Relaxed crystal structures

BeMoO4 (I-4), relaxed in r2SCAN+rVV10:
{"group": "I-4", "cell": {"a": 5.121, "c": 7.739}, "sites": [["Mo", "2a", 0, 0, 0], ["Be", "2c", 0, 0.5, 0.25], ["O", "8g", 0.102, 0.2628, 0.13]]}

Ca3MoO6 (P21/c), relaxed in r2SCAN+rVV10:
{"group": "P2_1/n", "cell": {"a": 5.495, "b": 5.796, "c": 7.942, "beta": 90.24}, "sites": [["Mo", "2a", 0, 0, 0], ["Ca", "2d", 0, 0, 0.5], ["Ca", "4e", 0.5174, 0.9389, 0.2439], ["O", "4e", 0.1167, 0.0534, 0.2253], ["O", "4e", 0.7158, 0.1752, 0.0515], ["O", "4e", 0.1669, 0.2761, 0.9283]]}

SnMo2O8 (P-31c), relaxed in r2SCAN+rVV10:
{"group": "P-31c", "cell": {"a": 9.947, "c": 11.383}, "sites": [["Sn", "2b", 0, 0, 0], ["Sn", "4f", "1/3", "2/3", 0.0305], ["Mo", "12i", 0.016, 0.3426, 0.6515], ["O", "12i", 0.009, 0.1692, 0.1048], ["O", "12i", 0.0527, 0.3658, 0.7987], ["O", "12i", 0.1668, 0.499, 0.1326], ["O", "12i", 0.1607, 0.5007, 0.5684]]}

K2MoO4 (Fd-3m), relaxed in r2SCAN+rVV10:
{"group": "Fd-3m", "origin": 2, "cell": {"a": 9.855}, "sites": [["Mo", "8a", 0.125, 0.125, 0.125], ["K", "16d", 0.5, 0.5, 0.5], ["O", "32e", 0.2289, 0.2289, 0.2289]]}

Rb2MoO4 (Fd-3m), relaxed in r2SCAN+rVV10:
{"group": "Fd-3m", "origin": 2, "cell": {"a": 10.235}, "sites": [["Mo", "8a", 0.125, 0.125, 0.125], ["Rb", "16d", 0.5, 0.5, 0.5], ["O", "32e", 0.225, 0.225, 0.225]]}
